Relaxed structures: Cmcm ZrSi(001) on C2/c Cu6Sn5(100)

4 cells of ZrSi(001) on 1 of Cu6Sn5(100), with [100] along [010]; the film is strained by −1.1% and −3.8% in the plane and +2.5% along its normal. The learned potential PET-MAD placed the film on the substrate, for up to three pairs of terminations. DFT then relaxed up to 6 Å on each side of the interface, with the rest of the substrate held and the rest of the film rigid, and the same atoms of each slab alone.

The interface (36 Cu, 28 Si, 30 Sn and 28 Zr atoms), relaxed in r2SCAN+rVV10:
122
Lattice="7.2367 0 0 0 9.8239 0 0 0 43.2" pbc="T T F"
Sn 6.235 1.879 7.507
Sn 1.001 6.79 7.503
Cu 0.126 4.213 7.83
Cu 7.111 9.12 7.832
Sn 4.963 4.848 8.602
Sn 2.27 9.757 8.601
Cu 4.841 0.044 8.776
Cu 3.761 2.361 8.778
Cu 2.394 4.956 8.776
Cu 3.477 7.271 8.781
Sn 1.247 2.819 9.772
Sn 5.989 7.73 9.771
Cu 7.097 0.613 9.892
Cu 0.14 5.525 9.892
Cu 3.629 3.85 10.812
Cu 3.606 8.762 10.813
Sn 4.806 1.417 11.074
Sn 2.433 6.328 11.073
Sn 6.087 4.31 11.787
Sn 1.151 9.222 11.787
Cu 0.021 1.913 12.04
Cu 7.216 6.828 12.038
Cu 3.44 0.194 13.019
Sn 2.448 2.809 12.95
Cu 3.797 5.106 13.019
Sn 4.789 7.721 12.95
Cu 1.175 0.82 14.117
Sn 5.801 0.82 14.117
Cu 0 3.276 14.117
Sn 1.436 5.732 14.117
Cu 6.062 5.732 14.117
Cu 0 8.188 14.117
Cu 3.44 1.447 15.216
Cu 3.797 6.359 15.216
Sn 4.789 3.743 15.284
Sn 2.448 8.655 15.284
Cu 0.027 4.661 16.211
Cu 7.21 9.573 16.211
Sn 1.123 2.227 16.43
Sn 6.113 7.139 16.43
Sn 4.742 0.231 17.215
Sn 2.495 5.144 17.215
Cu 3.591 2.709 17.434
Cu 3.646 7.621 17.434
Cu 6.989 1.018 18.382
Sn 6.027 3.63 18.363
Cu 0.249 5.932 18.384
Sn 1.212 8.542 18.364
Sn 2.198 1.538 19.303
Sn 5.041 6.452 19.304
Cu 4.769 1.584 19.577
Cu 3.601 4.007 19.622
Cu 2.47 6.495 19.577
Cu 3.639 8.918 19.622
Cu 6.917 2.356 20.605
Sn 1.067 4.556 20.645
Cu 0.33 7.271 20.614
Sn 6.173 9.467 20.643
Cu 3.961 0.228 21.967
Sn 1.341 1.005 22.026
Sn 4.514 2.823 22.005
Cu 3.281 5.138 21.968
Sn 5.901 5.915 22.024
Sn 2.734 7.735 22.006
Cu 0.906 3.418 23.087
Cu 6.343 8.329 23.084
Zr 6.3 1.372 24.064
Zr 0.947 6.284 24.063
Si 2.843 4.196 24.154
Si 6.225 4.165 24.196
Si 1.022 9.077 24.197
Si 4.405 9.108 24.152
Zr 2.778 1.465 24.373
Zr 4.47 6.377 24.373
Si 4.595 0.745 26.138
Si 0.856 0.756 26.109
Zr 0.904 3.483 26.091
Si 2.652 5.657 26.138
Si 6.392 5.668 26.109
Zr 6.343 8.396 26.09
Zr 4.535 3.495 26.178
Zr 2.713 8.407 26.177
Zr 2.714 1.418 28.047
Zr 4.534 6.33 28.047
Zr 6.346 1.438 28.074
Si 2.7 4.154 28.058
Si 6.356 4.164 28.058
Zr 0.902 6.35 28.074
Si 0.891 9.076 28.058
Si 4.548 9.066 28.057
Si 0.91 0.754 29.971
Si 4.529 0.754 29.971
Zr 0.91 3.482 29.972
Zr 4.528 3.482 29.972
Si 2.719 5.667 29.971
Si 6.338 5.667 29.971
Zr 2.719 8.394 29.972
Zr 6.337 8.394 29.972
Zr 2.719 1.435 31.871
Zr 6.338 1.435 31.871
Si 2.718 4.153 31.871
Si 6.336 4.153 31.871
Zr 0.91 6.347 31.871
Zr 4.529 6.347 31.871
Si 0.908 9.065 31.871
Si 4.527 9.065 31.871
Si 0.909 0.733 33.778
Si 4.528 0.733 33.778
Zr 0.909 3.472 33.796
Zr 4.527 3.472 33.796
Si 2.719 5.645 33.778
Si 6.337 5.645 33.778
Zr 2.718 8.384 33.796
Zr 6.337 8.384 33.796
Zr 2.718 1.445 35.585
Zr 6.336 1.445 35.585
Zr 0.908 6.357 35.585
Zr 4.527 6.357 35.585
Si 2.717 4.271 35.753
Si 6.335 4.271 35.753
Si 0.907 9.183 35.753
Si 4.526 9.183 35.753

The strained slab of Cmcm ZrSi(001) alone (28 Si and 28 Zr atoms), relaxed in r2SCAN+rVV10:
56
Lattice="7.2367 0 0 0 9.8239 0 0 0 25.6" pbc="T T F"
Si 2.721 4.246 6.994
Si 6.339 4.246 6.994
Si 0.912 9.158 6.994
Si 4.53 9.158 6.994
Zr 2.721 1.419 7.178
Zr 6.339 1.419 7.178
Zr 0.912 6.331 7.178
Zr 4.53 6.331 7.179
Zr 0.912 3.463 8.945
Zr 4.53 3.463 8.945
Zr 2.721 8.375 8.945
Zr 6.339 8.375 8.945
Si 0.912 0.724 8.978
Si 4.53 0.724 8.978
Si 2.721 5.636 8.978
Si 6.339 5.636 8.978
Zr 2.721 1.403 10.885
Zr 6.34 1.403 10.885
Si 2.721 4.13 10.887
Si 6.34 4.13 10.887
Zr 0.912 6.315 10.885
Zr 4.53 6.315 10.885
Si 0.912 9.041 10.887
Si 4.53 9.041 10.886
Si 0.912 0.733 12.8
Si 4.53 0.733 12.8
Zr 0.912 3.46 12.801
Zr 4.53 3.46 12.801
Si 2.721 5.645 12.8
Si 6.34 5.645 12.8
Zr 2.721 8.372 12.801
Zr 6.339 8.372 12.801
Zr 2.721 1.413 14.7
Zr 6.34 1.413 14.7
Si 2.72 4.131 14.7
Si 6.338 4.131 14.7
Zr 0.912 6.325 14.7
Zr 4.53 6.325 14.7
Si 0.91 9.043 14.7
Si 4.529 9.043 14.7
Si 0.911 0.712 16.607
Si 4.53 0.712 16.607
Zr 0.911 3.45 16.625
Zr 4.529 3.45 16.625
Si 2.721 5.623 16.607
Si 6.339 5.623 16.607
Zr 2.72 8.362 16.625
Zr 6.339 8.362 16.625
Zr 2.72 1.423 18.414
Zr 6.338 1.423 18.414
Zr 0.91 6.335 18.414
Zr 4.529 6.335 18.414
Si 2.719 4.25 18.582
Si 6.337 4.25 18.582
Si 0.909 9.161 18.582
Si 4.528 9.161 18.582

The interface (36 Cu, 28 Si, 30 Sn and 28 Zr atoms), relaxed in r2SCAN+rVV10:
122
Lattice="7.2367 0 0 0 9.8239 0 0 0 43.2" pbc="T T F"
Sn 4.704 1.165 7.547
Cu 3.947 3.731 7.617
Sn 2.517 6.07 7.55
Cu 3.28 8.64 7.618
Sn 6.374 4.41 8.26
Sn 0.853 9.327 8.259
Cu 7.101 1.897 8.623
Cu 0.128 6.81 8.621
Sn 2.405 2.675 9.367
Sn 4.831 7.585 9.363
Cu 3.351 0.115 9.694
Cu 3.882 5.029 9.695
Sn 5.718 0.816 10.612
Sn 1.518 5.736 10.613
Cu 1.111 0.79 10.708
Cu 0.048 3.306 10.658
Cu 6.124 5.702 10.709
Cu 7.185 8.218 10.658
Cu 3.395 1.439 11.816
Sn 4.825 3.691 11.821
Cu 3.841 6.352 11.813
Sn 2.413 8.604 11.821
Cu 0.027 4.661 12.76
Cu 7.21 9.573 12.76
Sn 1.123 2.227 12.979
Sn 6.113 7.139 12.979
Sn 4.742 0.231 13.764
Sn 2.495 5.144 13.764
Cu 3.591 2.709 13.983
Cu 3.646 7.621 13.983
Sn 6.066 3.627 14.91
Sn 1.171 8.539 14.91
Cu 7.058 1.012 14.979
Cu 0.179 5.924 14.979
Sn 2.182 1.638 16.077
Cu 4.794 1.638 16.077
Cu 3.618 4.094 16.077
Cu 2.443 6.55 16.077
Sn 5.054 6.55 16.077
Cu 3.618 9.006 16.077
Cu 7.058 2.265 17.175
Sn 1.171 4.561 17.244
Cu 0.179 7.176 17.175
Sn 6.066 9.473 17.244
Cu 3.628 0.554 18.142
Cu 3.611 5.465 18.141
Sn 4.774 3.06 18.364
Sn 2.464 7.972 18.364
Sn 1.119 1.022 19.098
Sn 6.12 5.932 19.097
Cu 7.157 3.485 19.442
Cu 0.082 8.4 19.442
Cu 3.48 1.902 20.28
Sn 2.408 4.392 20.285
Cu 3.759 6.813 20.279
Sn 4.831 9.302 20.285
Cu 1.099 2.382 21.397
Cu 6.145 7.293 21.392
Sn 5.816 2.293 21.657
Sn 1.424 7.201 21.664
Cu 0.193 4.738 21.823
Cu 7.04 9.652 21.833
Sn 2.479 0.258 22.006
Sn 4.762 5.176 22.009
Cu 2.787 2.932 23.057
Cu 4.471 7.844 23.062
Si 0.794 3.768 24.022
Si 6.462 8.68 24.029
Zr 4.569 0.922 24.15
Si 4.646 3.693 24.222
Zr 2.687 5.836 24.154
Si 2.611 8.606 24.223
Zr 0.869 1.037 24.261
Zr 6.388 5.949 24.259
Si 2.747 0.315 26.083
Si 6.32 0.294 26.088
Zr 2.712 3.044 26.06
Zr 6.361 3.042 26.115
Si 0.936 5.205 26.088
Si 4.511 5.226 26.083
Zr 0.896 7.954 26.116
Zr 4.545 7.956 26.062
Zr 0.916 0.983 28.014
Zr 4.531 0.989 28.025
Si 0.927 3.716 28.017
Si 4.521 3.716 28.008
Zr 2.726 5.901 28.024
Zr 6.341 5.895 28.014
Si 2.735 8.629 28.009
Si 6.33 8.628 28.017
Si 2.724 0.312 29.927
Si 6.342 0.312 29.927
Zr 2.724 3.039 29.928
Zr 6.342 3.039 29.928
Si 0.915 5.224 29.927
Si 4.533 5.224 29.927
Zr 0.915 7.951 29.928
Zr 4.533 7.951 29.928
Zr 0.915 0.992 31.827
Zr 4.533 0.992 31.827
Si 0.913 3.71 31.828
Si 4.532 3.71 31.828
Zr 2.724 5.904 31.827
Zr 6.342 5.904 31.827
Si 2.722 8.622 31.828
Si 6.341 8.622 31.828
Si 2.723 0.29 33.734
Si 6.342 0.29 33.734
Si 0.914 5.202 33.734
Si 4.532 5.202 33.734
Zr 2.723 3.029 33.752
Zr 6.341 3.029 33.752
Zr 0.914 7.941 33.752
Zr 4.532 7.941 33.752
Zr 0.913 1.002 35.541
Zr 4.532 1.002 35.541
Zr 2.722 5.914 35.541
Zr 6.341 5.914 35.541
Si 0.912 3.828 35.709
Si 4.53 3.828 35.709
Si 2.721 8.74 35.709
Si 6.34 8.74 35.709

The interface (36 Cu, 28 Si, 30 Sn and 28 Zr atoms), relaxed in r2SCAN+rVV10:
122
Lattice="7.2367 0 0 0 9.8239 0 0 0 43.2" pbc="T T F"
Sn 6.291 4.274 7.416
Sn 0.934 9.192 7.412
Cu 0.19 1.898 7.722
Cu 7.044 6.812 7.718
Sn 2.65 2.724 8.371
Sn 4.585 7.64 8.372
Cu 3.293 0.071 8.656
Cu 3.943 4.985 8.654
Sn 5.764 0.724 9.428
Sn 1.47 5.638 9.421
Cu 1.169 0.83 9.786
Cu 0.103 3.275 9.753
Cu 6.066 5.744 9.784
Cu 7.133 8.185 9.754
Cu 3.475 1.439 10.766
Sn 4.862 3.676 10.829
Cu 3.76 6.348 10.766
Sn 2.376 8.586 10.828
Cu 0.068 4.696 11.786
Cu 7.169 9.605 11.788
Sn 1.151 2.243 12.002
Sn 6.087 7.153 12.003
Sn 4.742 0.231 12.765
Sn 2.495 5.144 12.765
Cu 3.591 2.709 12.985
Cu 3.646 7.621 12.985
Sn 6.066 3.627 13.911
Sn 1.171 8.539 13.911
Cu 7.058 1.012 13.98
Cu 0.179 5.924 13.98
Sn 2.182 1.638 15.078
Cu 4.794 1.638 15.078
Cu 3.618 4.094 15.078
Cu 2.443 6.55 15.078
Sn 5.054 6.55 15.078
Cu 3.618 9.006 15.078
Cu 7.058 2.265 16.176
Sn 1.171 4.561 16.245
Cu 0.179 7.176 16.176
Sn 6.066 9.473 16.245
Cu 3.591 0.567 17.171
Cu 3.646 5.479 17.171
Sn 4.742 3.045 17.39
Sn 2.495 7.957 17.39
Sn 1.147 1.103 18.102
Sn 6.089 6.015 18.101
Cu 7.175 3.542 18.35
Cu 0.062 8.454 18.35
Sn 2.41 4.454 19.283
Sn 4.826 9.367 19.283
Cu 3.341 1.797 19.423
Cu 3.895 6.709 19.422
Cu 0.06 0.069 20.346
Cu 7.177 4.984 20.344
Cu 1.093 2.429 20.445
Sn 5.623 2.629 20.355
Cu 6.141 7.343 20.444
Sn 1.612 7.537 20.356
Sn 2.455 0.445 21.721
Cu 3.321 3.106 21.724
Sn 4.78 5.357 21.721
Cu 3.911 8.015 21.725
Cu 6.751 1.482 22.32
Cu 0.478 6.394 22.321
Sn 0.856 3.803 22.654
Sn 6.375 8.715 22.654
Zr 4.452 0.588 24.182
Si 2.834 2.727 24.223
Zr 2.779 5.5 24.181
Si 4.397 7.638 24.224
Si 6.202 2.713 24.26
Si 1.028 7.625 24.26
Zr 0.94 0.6 24.425
Zr 6.291 5.512 24.426
Si 2.757 1.281 26.223
Si 6.298 1.259 26.198
Zr 0.929 3.431 26.167
Zr 4.514 3.464 26.221
Si 0.933 6.171 26.198
Si 4.473 6.192 26.223
Zr 6.301 8.343 26.167
Zr 2.716 8.376 26.221
Zr 0.906 0.587 28.125
Zr 4.525 0.586 28.142
Si 2.707 2.769 28.136
Si 6.343 2.767 28.123
Zr 2.706 5.498 28.142
Zr 6.325 5.498 28.125
Si 0.888 7.678 28.123
Si 4.523 7.681 28.136
Si 2.711 1.26 30.044
Si 6.329 1.26 30.044
Zr 0.901 3.445 30.045
Zr 4.52 3.445 30.045
Si 0.902 6.172 30.044
Si 4.52 6.172 30.044
Zr 2.71 8.357 30.045
Zr 6.329 8.357 30.045
Zr 0.902 0.58 31.944
Zr 4.52 0.58 31.944
Si 2.709 2.774 31.944
Si 6.327 2.774 31.944
Zr 2.711 5.492 31.944
Zr 6.329 5.492 31.944
Si 0.9 7.686 31.944
Si 4.518 7.686 31.944
Si 2.71 1.282 33.851
Si 6.328 1.282 33.851
Zr 0.9 3.455 33.869
Zr 4.519 3.455 33.869
Si 0.901 6.194 33.851
Si 4.519 6.194 33.851
Zr 2.71 8.367 33.869
Zr 6.328 8.367 33.869
Zr 0.9 0.57 35.658
Zr 4.518 0.57 35.658
Zr 2.709 5.482 35.658
Zr 6.327 5.482 35.658
Si 2.708 2.656 35.826
Si 6.326 2.656 35.826
Si 0.899 7.568 35.826
Si 4.517 7.568 35.826
